Relaxed structures: Au3In with Ag on 7 of 18 Au sites and Bi on 2 of 6 In sites

The cell and atoms relaxed within their starting symmetry. The learned potential PET-MAD chose the sites of any additives.

The crystal (Ag7Au11Bi2In4), relaxed in r2SCAN:
24
Lattice="7.1707 0.0772 -0.1381 3.3549 7.0832 0.0604 0.4464 1.6764 9.1303" pbc="T T T"
Au 4.67 5.138 0.187
Ag 2.384 3.187 0.557
In 6.54 2.967 0.901
Au 4.269 1.04 1.183
Au 1.283 0.77 1.721
Bi 9.616 5.866 2.026
Ag 6.428 5.62 2.425
Au 4.406 3.5 2.747
Au 8.26 3.34 3.147
Ag 6.201 1.344 3.705
In 3.175 1.225 3.933
Au 4.471 6.344 4.379
Au 8.194 6.008 4.7
In 6.144 4.049 5.064
Ag 3.103 3.947 5.351
Au 1.06 1.948 5.876
Au 4.862 1.825 6.288
Ag 6.223 6.754 6.637
Bi 3.017 6.547 7.057
Au 7.99 4.53 7.318
Ag 5.034 4.283 7.815
In 2.743 2.304 8.157
Ag 6.906 2.122 8.454
Au 7.974 7.216 8.882
